Relaxed structures from a DFT study of these cases:
- Al on Zn's site with added H near the interface of amorphous Al2O3 on amorphous InGaZn4O7
- Al on Zn's site near the interface of amorphous Al2O3 on amorphous InGaZn4O7

They can include metastable forms and reference structures, such as a clean host or a free molecule. Learned potentials proposed many of the starting structures, and made any amorphous part.

A periodic cell (Al53Ga11In11O155Zn43, charge +1), relaxed in r2SCAN:
273
Lattice="11 0 0 0 11 0 0 0 25.5228" pbc="T T T"
Al 3.624 1.354 0.046
Zn 3.565 4.391 0.054
Zn 0.558 1.336 0.198
O 5.518 3.896 0.175
O 8.565 7.756 0.176
Al 10.684 4.581 0.355
Zn 2.254 6.962 0.37
Zn 10.52 7.905 0.447
Zn 5.093 8.638 0.382
Ga 6.643 0.501 0.518
O 7.004 9.73 0.581
In 7.563 5.819 0.672
O 3.21 8.842 0.789
Zn 8.614 2.31 1.415
O 2.99 5.601 1.445
O 6.01 7.202 1.435
O 3.956 1.876 1.703
O 10.422 1.564 1.825
O 6.873 1.365 2.124
O 7.762 3.985 2.066
O 10.852 4.473 2.147
O 0.874 7.605 2.099
In 7.747 8.453 2.125
In 5.706 3.199 2.276
Zn 4.461 6.52 2.387
Zn 1.355 5.7 2.586
O 8.691 6.6 2.572
Zn 2.371 8.893 2.62
Zn 10.691 10.897 2.766
Ga 3.053 0.959 3.046
O 9.543 9.355 2.964
O 1.666 10.681 3.028
Zn 0.329 2.775 3.171
O 4.866 4.877 3.324
Zn 10.487 7.676 3.529
In 8.945 4.815 3.641
O 3.796 7.911 3.629
O 6.958 9.594 3.655
O 2.157 2.424 3.814
O 4.391 10.987 3.836
Zn 6.305 0.631 3.86
O 5.495 2.518 4.382
Zn 5.278 8.949 4.436
O 1.951 5.464 4.454
Ga 8.651 10.018 4.612
O 10.2 3.367 4.715
In 3.43 3.84 4.666
O 10.287 0.172 4.78
Zn 5.748 5.745 4.826
O 0.936 8.395 4.859
O 9.958 6.32 5.043
Zn 2.612 7.298 5.082
Zn 1.064 10.351 5.078
O 7.571 5.012 5.281
O 7.675 0.447 5.361
O 6.357 7.381 5.558
Zn 4.274 0.497 5.717
In 0.379 4.824 5.753
O 8.917 8.656 5.834
Zn 9.428 1.575 5.912
Ga 8.134 6.862 5.905
O 4.65 4.663 6.095
O 2.41 0.2 6.19
In 6.448 3.239 6.181
O 5.084 9.752 6.204
In 10.769 7.963 6.595
O 1.83 3.559 6.653
O 3.256 7.715 6.85
Zn 6.647 10.809 6.909
O 5.384 1.461 7.034
Zn 1.508 1.634 7.01
O 8.2 2.471 7.152
Zn 5.315 8.135 7.219
O 0.579 6.159 7.432
Zn 2.782 9.584 7.425
O 10.7 1.462 7.601
O 0.788 9.392 7.629
O 8.731 6.866 7.733
Zn 4.684 5.132 7.971
O 6.248 4.042 8.221
Zn 2.325 6.803 8.251
Zn 9.71 2.868 8.539
Ga 1.983 3.821 8.509
O 5.608 6.773 8.527
O 6.764 9.685 8.467
Zn 4.234 1.172 8.566
Zn 0.037 10.831 8.645
Zn 6.995 2.345 8.782
Zn 7.308 5.627 8.827
O 2.561 2.102 8.888
Zn 10.258 5.724 8.936
O 3.843 10.29 8.918
O 3.122 5.107 9.119
In 8.327 8.501 9.086
O 8.798 4.478 9.346
O 0.404 3.994 9.41
O 9.489 10.118 9.706
O 5.672 1.425 9.939
O 2.441 7.645 9.931
O 8.568 2.049 10.081
Zn 5.689 10.248 10.092
O 10.479 7.106 10.28
O 1.152 10.958 10.271
O 7.537 7.098 10.412
Zn 5.524 7.299 10.38
In 2.835 9.591 10.669
Ga 8.533 0.366 10.8
In 2.132 1.694 10.962
Ga 8.425 3.692 11.091
Ga 1.109 7.226 11.098
Zn 3.477 5.131 11.176
O 4.771 8.855 11.25
Ga 5.373 2.522 11.363
O 6.609 3.9 11.384
Zn 0.396 4.391 11.358
Zn 10.765 9.937 11.377
O 7.103 10.486 11.427
O 3.679 3.207 11.535
Zn 8.991 6.95 11.704
O 3.492 0.31 11.784
O 9.6 4.938 11.846
O 4.944 6.15 11.926
O 1.193 8.801 12.044
O 0.688 2.642 12.141
O 1.722 5.716 12.088
O 9.742 0.367 12.182
O 9.375 8.625 12.666
Zn 6.458 5.321 12.765
O 8.46 2.657 12.919
Zn 4.759 7.857 12.966
Zn 7.752 9.625 13.019
Ga 10.164 1.914 13.083
O 5.482 1.804 13.254
Al 4.06 0.51 13.395
O 7.979 6.188 13.641
Zn 0.01 8.59 13.686
Zn 9.696 5.307 13.782
O 3.047 7.505 13.881
Al 2.059 6.022 14.002
Ga 7.117 2.442 14.132
Zn 1.484 2.747 14.124
O 6.358 8.371 14.093
O 3.143 1.744 14.159
Al 4.288 3.132 14.209
O 2.935 4.375 14.212
O 0.254 6.687 14.2
O 6.022 4.056 14.339
O 0.161 1.26 14.425
O 10.641 3.806 14.4
O 4.21 10.009 14.352
O 7.19 10.715 14.592
O 1.254 9.635 14.819
Al 7.6 7.356 14.941
Al 2.861 8.894 14.941
Al 5.796 9.794 15.258
Al 0.362 10.996 15.547
O 7.796 1.925 15.775
O 9.085 7.819 15.812
O 1.822 5.92 15.914
O 9.705 10.418 15.944
Al 8.131 0.207 15.979
O 4.454 3.088 16.023
Al 5.976 4.894 16.027
Al 0.215 6.716 16.019
Al 10.79 3.804 16.13
O 4.366 5.625 16.072
Al 2.956 4.413 16.184
O 6.782 6.475 16.198
O 1.511 3.232 16.259
O 5.312 0.166 16.564
O 10.149 5.442 16.618
O 3.195 8.371 16.583
O 6.42 8.952 16.702
O 7.432 4.22 16.927
O 0.361 8.19 17.046
Al 9.75 8.959 16.959
O 0.904 0.521 17.055
Al 4.814 1.764 17.135
O 9.848 2.899 17.244
Al 1.606 1.981 17.548
Al 7.962 2.573 17.52
Al 3.554 6.473 17.455
Al 8.613 5.382 17.572
O 7.738 0.067 17.726
Al 6.441 7.498 17.798
Al 1.942 8.644 17.836
O 3.272 1.534 17.97
O 3.079 4.705 17.956
Al 6.098 10.275 17.99
O 6.141 2.424 18.159
O 5.055 6.571 18.453
O 7.804 6.619 18.546
O 2.424 7.178 18.627
O 9.478 9.438 18.652
O 2.247 10.03 18.841
O 1.082 2.939 18.929
O 8.771 1.929 19.096
Al 10.197 3.08 19.121
O 9.172 4.584 19.114
O 5.975 8.843 19.076
Al 8.945 0.161 19.237
O 5.117 0.183 19.326
Al 3.346 0.34 19.276
Al 2.506 4.177 19.521
Al 5.741 3.112 19.722
O 3.947 3.102 20.118
O 6.462 4.704 20.054
O 1.127 5.297 20.074
Al 5.196 5.937 20.099
O 0.727 8.415 20.128
Al 9.996 8.513 20.057
Al 8.177 5.636 20.168
O 10.678 0.266 20.253
Al 2.017 6.961 20.341
Al 1.183 10.146 20.424
O 9.332 7.002 20.468
O 3.57 5.578 20.64
Al 5.041 8.647 20.576
O 7.766 10.809 20.552
O 2.447 0.421 20.798
Al 6.124 0.358 20.89
O 10.527 3.038 20.954
O 3.309 8.335 20.978
O 5.931 2.088 21.148
O 5.865 7.167 21.194
Al 0.556 4.378 21.438
O 9.526 9.193 21.643
Al 10.748 1.435 21.676
O 5.29 9.994 21.657
Al 4.282 2.631 21.858
O 2.175 3.775 22.045
O 8.369 5.557 22.033
O 1.828 6.646 22.147
Al 9.031 7.306 22.197
Al 8.414 10.487 22.228
O 0.949 10.071 22.36
O 9.237 1.132 22.525
Al 3.283 5.338 22.518
Al 2.353 0.321 22.59
O 3.972 1.147 22.769
O 4.717 4.089 22.819
Al 2.973 8.073 22.756
O 1.072 1.618 22.941
O 6.836 0.33 22.977
O 10.778 4.826 22.977
O 7.634 7.947 23.011
Al 5.977 7.225 23.093
O 4.212 6.832 23.161
O 10.437 7.501 23.285
O 7.55 3.383 23.403
Al 8.948 4.589 23.353
Al 10.62 9.316 23.386
Al 5.068 10.565 23.392
O 3.255 9.85 23.494
Al 7.9 1.664 23.552
Al 0.816 6.362 23.671
Al 1.648 3.267 23.778
O 8.967 9.954 23.899
Al 6.039 4.223 24.01
O 2.279 5.095 24.098
O 5.753 8.873 24.096
O 6.539 5.885 24.216
O 1.939 7.869 24.236
Al 7.707 8.893 24.562
O 3.032 2.74 24.752
Al 2.123 9.573 25.023
O 5.051 0.416 25.086
O 0.401 3.165 25.112
O 9.073 4.733 25.137
O 0.299 9.545 25.099
O 8.014 1.473 25.277
O 0.343 6.15 25.439
O 2.18 0.325 25.516

A periodic cell (Al53Ga11In11O155Zn43, charge +1), relaxed in r2SCAN:
273
Lattice="11 0 0 0 11 0 0 0 25.5228" pbc="T T T"
O 2.178 0.312 0.016
Zn 3.562 4.384 0.049
Al 3.619 1.346 0.062
Zn 0.557 1.325 0.211
O 5.518 3.89 0.175
O 8.563 7.747 0.176
Al 10.683 4.573 0.353
Zn 2.25 6.955 0.376
Zn 10.52 7.9 0.431
Zn 5.092 8.633 0.382
Ga 6.646 0.497 0.513
O 7.004 9.726 0.583
In 7.564 5.812 0.664
O 3.211 8.831 0.794
Zn 8.623 2.306 1.419
O 2.995 5.591 1.449
O 6.02 7.193 1.435
O 3.947 1.877 1.72
O 10.428 1.558 1.845
O 6.873 1.368 2.122
O 7.77 3.986 2.073
O 10.856 4.467 2.149
O 0.878 7.595 2.088
In 7.753 8.452 2.125
In 5.709 3.196 2.273
Zn 4.466 6.518 2.382
Zn 1.36 5.696 2.592
O 8.72 6.61 2.589
Zn 2.364 8.886 2.631
Zn 10.72 10.898 2.808
O 9.544 9.366 2.969
Ga 3.052 0.947 3.066
O 1.677 10.67 3.06
Zn 0.344 2.776 3.175
O 4.891 4.88 3.327
Zn 10.481 7.669 3.514
In 8.963 4.816 3.647
O 3.802 7.901 3.63
O 6.957 9.58 3.662
Zn 6.32 0.613 3.844
O 2.163 2.418 3.849
O 4.412 10.98 3.83
O 5.474 2.51 4.403
Zn 5.259 8.968 4.441
O 1.966 5.444 4.46
Ga 8.655 10.011 4.615
O 10.224 3.365 4.73
In 3.464 3.839 4.656
O 10.295 0.164 4.81
Zn 5.752 5.764 4.836
O 0.943 8.36 4.835
O 9.973 6.302 5.065
Zn 2.624 7.284 5.085
Zn 1.047 10.305 5.191
O 7.575 5.016 5.277
O 7.67 0.44 5.357
O 6.37 7.392 5.577
Zn 4.32 0.559 5.699
In 0.404 4.819 5.773
O 8.932 8.647 5.827
Zn 9.426 1.576 5.906
Ga 8.146 6.859 5.913
O 4.655 4.678 6.106
O 2.46 0.258 6.173
In 6.459 3.255 6.185
O 5.049 9.766 6.215
In 10.781 7.939 6.586
O 1.864 3.573 6.715
O 3.276 7.708 6.849
Zn 1.478 1.675 6.877
Zn 6.64 10.812 6.908
O 5.402 1.477 7.072
O 8.209 2.471 7.143
Zn 5.351 8.144 7.228
O 0.615 6.165 7.446
O 0.812 9.492 7.442
Zn 2.865 9.607 7.383
O 10.733 1.493 7.594
O 8.761 6.879 7.737
Zn 4.696 5.131 7.991
O 6.27 4.054 8.216
Zn 2.379 6.777 8.254
O 6.758 9.662 8.446
Zn 9.714 2.885 8.518
O 5.62 6.774 8.539
Zn 4.232 1.187 8.594
Ga 2.006 3.807 8.574
Zn 0.063 10.829 8.599
Zn 6.99 2.352 8.785
Zn 7.324 5.634 8.845
Zn 10.284 5.737 8.947
O 3.867 10.3 8.92
O 2.644 2.163 9.088
In 8.34 8.512 9.088
O 3.162 5.088 9.194
O 8.828 4.492 9.33
O 0.414 4.003 9.432
O 9.52 10.126 9.662
O 2.442 7.668 9.904
O 5.677 1.443 9.973
O 8.579 2.056 10.05
Zn 5.719 10.265 10.088
O 1.159 10.893 10.231
O 10.502 7.122 10.287
O 7.564 7.106 10.413
Zn 5.552 7.325 10.385
In 2.868 9.587 10.667
Ga 8.592 0.381 10.786
In 2.043 1.609 11.024
Ga 8.471 3.694 11.074
Ga 1.139 7.234 11.096
Zn 3.529 5.128 11.249
O 6.665 3.929 11.33
O 4.798 8.885 11.259
Ga 5.48 2.506 11.431
Zn 0.434 4.412 11.37
Zn 10.764 9.9 11.37
O 7.178 10.451 11.381
Zn 9.015 6.957 11.713
O 3.478 0.327 11.801
O 9.633 4.934 11.847
O 4.991 6.193 11.928
O 3.927 3.328 12
O 9.842 0.437 12.117
O 1.752 5.734 12.089
O 1.227 8.8 12.053
O 0.737 2.679 12.187
O 9.418 8.663 12.636
Zn 6.504 5.33 12.731
O 8.446 2.635 12.897
Zn 4.762 7.867 12.977
Zn 7.755 9.604 13.01
Ga 10.167 1.959 13.124
O 5.579 1.68 13.238
Al 4.102 0.509 13.406
O 8.015 6.218 13.613
Zn 0.036 8.582 13.686
Zn 9.699 5.29 13.788
O 3.048 7.508 13.888
Al 4.236 3.211 13.97
Al 2.047 6.041 14.025
Ga 7.111 2.431 14.132
O 6.37 8.356 14.085
O 3.189 1.744 14.171
Zn 1.506 2.694 14.181
O 2.856 4.397 14.235
O 0.245 6.668 14.208
O 6.026 4.059 14.253
O 4.221 9.992 14.343
O 0.187 1.216 14.407
O 10.563 3.731 14.396
O 7.223 10.67 14.594
O 1.26 9.616 14.837
Al 7.595 7.335 14.947
Al 2.871 8.892 14.953
Al 5.808 9.782 15.247
Al 0.365 10.976 15.558
O 7.8 1.905 15.764
O 9.075 7.808 15.821
O 4.501 3.14 15.941
O 1.819 5.949 15.949
Al 8.138 0.191 15.978
Al 5.925 4.834 15.987
O 4.351 5.65 16.039
Al 0.198 6.708 16.035
O 9.711 10.406 15.954
Al 10.759 3.779 16.125
O 1.493 3.235 16.247
Al 2.97 4.406 16.154
O 6.787 6.421 16.186
O 5.319 0.165 16.537
O 10.118 5.42 16.588
O 3.193 8.375 16.596
O 6.398 8.927 16.693
O 7.408 4.184 16.898
Al 9.738 8.949 16.968
O 0.904 0.524 17.057
Al 4.81 1.788 17.053
O 0.347 8.181 17.06
O 9.839 2.865 17.244
Al 3.527 6.47 17.429
Al 1.603 1.987 17.538
Al 7.945 2.553 17.515
Al 8.562 5.375 17.534
O 7.729 0.05 17.721
Al 6.416 7.478 17.786
Al 1.932 8.636 17.844
O 3.281 1.542 17.924
O 3.086 4.684 17.934
Al 6.08 10.267 17.976
O 6.119 2.406 18.134
O 5.031 6.56 18.44
O 7.781 6.608 18.538
O 2.414 7.164 18.626
O 9.468 9.433 18.658
O 2.243 10.033 18.831
O 1.076 2.936 18.921
O 8.749 1.921 19.099
Al 10.18 3.072 19.112
O 9.152 4.576 19.082
O 5.962 8.833 19.066
Al 8.933 0.153 19.237
Al 3.341 0.355 19.249
O 5.106 0.167 19.317
Al 2.502 4.172 19.501
Al 5.724 3.096 19.699
O 6.449 4.689 20.038
O 3.931 3.086 20.107
O 1.125 5.287 20.071
Al 8.17 5.626 20.148
Al 5.188 5.928 20.084
O 0.726 8.412 20.119
Al 9.995 8.507 20.056
O 10.671 0.262 20.248
Al 2.016 6.952 20.339
Al 1.183 10.146 20.412
O 9.323 6.996 20.457
O 3.565 5.566 20.635
Al 5.035 8.64 20.568
O 7.756 10.798 20.554
O 2.446 0.427 20.782
Al 6.111 0.346 20.872
O 10.518 3.031 20.946
O 3.304 8.328 20.977
O 5.92 2.076 21.13
O 5.858 7.156 21.184
Al 0.556 4.364 21.433
O 9.525 9.186 21.643
Al 10.742 1.428 21.67
O 5.291 9.984 21.657
Al 4.276 2.622 21.847
O 2.173 3.764 22.047
O 8.368 5.543 22.02
O 1.826 6.636 22.145
Al 9.027 7.293 22.189
Al 8.406 10.479 22.227
O 0.952 10.063 22.347
O 9.234 1.122 22.523
Al 3.28 5.327 22.514
Al 2.352 0.314 22.576
O 3.97 1.139 22.764
O 4.713 4.077 22.815
Al 2.97 8.065 22.754
O 1.069 1.608 22.937
O 6.833 0.323 22.989
O 10.777 4.813 22.974
O 7.632 7.934 23.007
Al 5.973 7.215 23.084
O 4.21 6.822 23.157
Al 8.947 4.58 23.346
O 10.435 7.49 23.279
O 7.549 3.374 23.402
Al 10.618 9.308 23.372
Al 5.066 10.564 23.39
O 3.252 9.846 23.495
Al 7.902 1.655 23.554
Al 0.816 6.351 23.668
Al 1.646 3.254 23.778
O 8.963 9.943 23.896
Al 6.037 4.212 24.004
O 2.279 5.084 24.097
O 5.753 8.865 24.096
O 6.537 5.875 24.21
O 1.941 7.859 24.237
Al 7.702 8.883 24.558
O 3.028 2.727 24.759
Al 2.124 9.565 25.024
O 5.047 0.413 25.093
O 0.398 3.152 25.115
O 9.072 4.725 25.134
O 0.299 9.539 25.086
O 8.022 1.47 25.282
O 0.342 6.14 25.436

A periodic cell (Al53Ga11In11O155Zn43, net moment 1 μB), relaxed in r2SCAN:
273
Lattice="11 0 0 0 11 0 0 0 25.5228" pbc="T T T"
Al 3.609 1.352 0.049
Zn 3.547 4.388 0.052
Zn 0.546 1.331 0.225
O 5.5 3.886 0.165
O 8.554 7.753 0.17
Al 10.673 4.573 0.348
Zn 2.22 6.976 0.403
Zn 10.504 7.898 0.447
Zn 5.078 8.633 0.388
Ga 6.63 0.499 0.515
O 6.995 9.729 0.583
In 7.555 5.81 0.677
O 3.196 8.847 0.792
Zn 8.607 2.303 1.429
O 2.984 5.596 1.444
O 6.003 7.198 1.429
O 3.932 1.875 1.706
O 10.41 1.548 1.835
O 6.855 1.369 2.119
O 7.742 3.98 2.064
O 10.848 4.463 2.138
O 0.873 7.591 2.075
In 7.741 8.448 2.133
In 5.682 3.194 2.283
Zn 4.458 6.511 2.39
Zn 1.353 5.679 2.603
O 8.691 6.59 2.558
Zn 2.355 8.889 2.648
Zn 10.713 10.895 2.818
O 9.538 9.351 2.978
O 1.669 10.675 3.037
Ga 3.043 0.95 3.065
Zn 0.33 2.772 3.175
O 4.874 4.874 3.338
Zn 10.491 7.667 3.517
In 8.943 4.808 3.641
O 3.796 7.902 3.628
O 6.955 9.58 3.672
Zn 6.328 0.606 3.84
O 2.151 2.42 3.838
O 4.414 10.973 3.804
O 5.444 2.492 4.425
Zn 5.235 8.994 4.44
O 1.948 5.451 4.468
Ga 8.657 10.009 4.632
O 10.197 3.355 4.721
In 3.438 3.842 4.692
O 10.293 0.161 4.811
Zn 5.741 5.78 4.838
O 0.956 8.374 4.815
O 9.954 6.327 5.045
Zn 2.623 7.276 5.091
Zn 1.052 10.319 5.212
O 7.563 5.022 5.272
O 7.669 0.447 5.357
O 6.373 7.411 5.572
Zn 4.345 0.632 5.665
In 0.378 4.819 5.785
Zn 9.425 1.603 5.884
Ga 8.149 6.865 5.909
O 8.927 8.669 5.878
O 2.489 0.298 6.143
O 4.664 4.694 6.116
In 6.46 3.274 6.189
O 5.016 9.795 6.218
In 10.802 7.962 6.574
O 1.892 3.59 6.708
Zn 1.475 1.696 6.848
O 3.292 7.714 6.846
Zn 6.63 10.826 6.906
O 5.419 1.494 7.092
O 8.209 2.482 7.144
Zn 5.361 8.15 7.215
Zn 2.933 9.644 7.332
O 0.618 6.193 7.45
O 0.852 9.529 7.396
O 10.738 1.506 7.582
O 8.735 6.849 7.737
Zn 4.698 5.145 7.998
O 6.269 4.061 8.236
Zn 2.386 6.795 8.252
O 6.744 9.672 8.44
Zn 9.714 2.903 8.499
O 5.621 6.79 8.545
Zn 4.231 1.206 8.594
Ga 2.015 3.818 8.571
Zn 0.062 10.832 8.565
Zn 6.987 2.347 8.778
Zn 7.328 5.639 8.836
Zn 10.291 5.747 8.933
O 3.876 10.318 8.926
In 8.331 8.512 9.041
O 2.648 2.175 9.101
O 3.168 5.097 9.209
O 8.835 4.502 9.34
O 0.424 4.01 9.436
O 9.518 10.12 9.641
O 2.464 7.666 9.917
O 5.674 1.453 9.985
O 8.587 2.061 10.049
Zn 5.721 10.28 10.085
O 1.146 10.871 10.209
O 10.52 7.12 10.293
O 7.569 7.129 10.413
Zn 5.56 7.344 10.386
In 2.871 9.594 10.655
Ga 8.598 0.378 10.766
In 1.998 1.595 10.998
Ga 8.481 3.702 11.067
Ga 1.156 7.23 11.1
Zn 3.538 5.14 11.242
O 4.801 8.904 11.267
Zn 10.753 9.865 11.334
Ga 5.484 2.519 11.437
O 6.68 3.931 11.351
Zn 0.437 4.422 11.365
O 7.178 10.473 11.385
Zn 9.023 6.965 11.694
O 3.444 0.34 11.809
O 9.636 4.943 11.855
O 4.999 6.208 11.933
O 3.956 3.363 12.034
O 9.851 0.417 12.1
O 1.758 5.736 12.109
O 1.229 8.801 12.055
O 0.723 2.68 12.186
O 9.417 8.661 12.643
Zn 6.509 5.34 12.732
O 8.459 2.635 12.914
Zn 4.759 7.879 12.973
Zn 7.755 9.611 13.001
Ga 10.166 1.934 13.102
O 5.574 1.681 13.249
Al 4.085 0.528 13.406
O 8.014 6.223 13.628
Zn 0.042 8.595 13.68
Zn 9.703 5.307 13.789
O 3.052 7.52 13.899
Al 4.234 3.226 13.965
Al 2.051 6.052 14.03
Ga 7.111 2.434 14.133
O 6.366 8.369 14.086
O 3.178 1.763 14.18
Zn 1.494 2.722 14.171
O 0.257 6.689 14.229
O 6.031 4.065 14.262
O 2.855 4.41 14.251
O 4.217 10.011 14.346
O 0.168 1.242 14.423
O 10.6 3.777 14.408
O 7.227 10.676 14.598
O 1.26 9.638 14.835
Al 7.588 7.347 14.948
Al 2.87 8.911 14.952
Al 5.804 9.794 15.243
Al 0.363 10.992 15.559
O 7.793 1.911 15.775
O 9.055 7.827 15.836
O 4.501 3.149 15.948
Al 8.135 0.199 15.984
Al 5.928 4.843 15.985
O 4.354 5.655 16.047
O 1.836 5.967 15.974
Al 0.216 6.719 16.049
O 9.712 10.422 15.963
Al 10.77 3.803 16.134
Al 2.978 4.404 16.162
O 6.781 6.434 16.19
O 1.498 3.246 16.26
O 5.318 0.178 16.54
O 10.128 5.443 16.612
O 3.189 8.395 16.597
O 6.371 8.934 16.694
O 7.412 4.2 16.898
Al 9.735 8.962 16.97
O 0.905 0.533 17.061
Al 4.809 1.797 17.055
O 0.346 8.2 17.06
O 9.841 2.886 17.244
Al 3.511 6.474 17.424
Al 1.604 1.996 17.544
Al 7.947 2.572 17.512
Al 8.562 5.392 17.538
O 7.725 0.041 17.724
Al 6.404 7.485 17.784
Al 1.932 8.651 17.844
O 3.281 1.548 17.929
O 3.088 4.687 17.944
Al 6.072 10.272 17.977
O 6.121 2.415 18.135
O 5.015 6.575 18.441
O 7.768 6.616 18.543
O 2.402 7.174 18.622
O 9.468 9.439 18.661
O 2.24 10.043 18.837
O 1.073 2.94 18.929
O 8.749 1.924 19.088
Al 10.177 3.081 19.111
O 9.141 4.582 19.085
O 5.96 8.84 19.069
Al 8.927 0.156 19.235
O 5.103 0.175 19.323
Al 3.339 0.364 19.257
Al 2.499 4.179 19.512
Al 5.719 3.1 19.699
O 6.438 4.694 20.034
O 3.928 3.085 20.109
O 1.113 5.297 20.065
Al 8.158 5.634 20.15
Al 5.177 5.933 20.079
O 0.721 8.421 20.122
Al 9.991 8.512 20.059
O 10.666 0.27 20.247
Al 2.007 6.96 20.337
Al 1.176 10.155 20.417
O 9.319 7.001 20.456
O 3.555 5.566 20.629
Al 5.03 8.641 20.568
O 7.753 10.805 20.553
O 2.441 0.431 20.787
Al 6.109 0.349 20.883
O 10.505 3.04 20.942
O 3.3 8.328 20.973
O 5.92 2.082 21.13
O 5.853 7.156 21.181
Al 0.543 4.375 21.429
O 9.517 9.192 21.64
Al 10.733 1.438 21.669
O 5.285 9.982 21.655
Al 4.276 2.623 21.848
O 2.16 3.772 22.033
O 8.355 5.551 22.017
O 1.819 6.642 22.14
Al 9.02 7.299 22.188
Al 8.401 10.484 22.227
O 0.941 10.071 22.349
O 9.225 1.13 22.522
Al 3.27 5.328 22.511
Al 2.343 0.32 22.583
O 3.966 1.139 22.758
O 4.706 4.082 22.806
Al 2.965 8.065 22.755
O 1.062 1.619 22.923
O 6.824 0.328 22.975
O 10.762 4.823 22.965
O 7.623 7.944 23.002
O 4.204 6.822 23.148
Al 5.968 7.216 23.086
Al 8.932 4.588 23.345
O 10.43 7.495 23.269
O 7.536 3.378 23.394
Al 10.61 9.311 23.379
Al 5.057 10.557 23.39
O 3.246 9.843 23.485
Al 7.89 1.661 23.554
Al 0.81 6.356 23.669
Al 1.637 3.26 23.772
O 8.954 9.949 23.894
Al 6.024 4.216 24.006
O 2.266 5.084 24.086
O 5.742 8.865 24.096
O 6.533 5.877 24.203
O 1.938 7.856 24.236
Al 7.693 8.887 24.561
O 3.025 2.734 24.741
Al 2.113 9.566 25.021
O 5.036 0.413 25.083
O 0.391 3.155 25.104
O 9.061 4.727 25.127
O 0.29 9.532 25.085
O 8.002 1.472 25.278
O 0.327 6.141 25.427
O 2.165 0.324 25.491
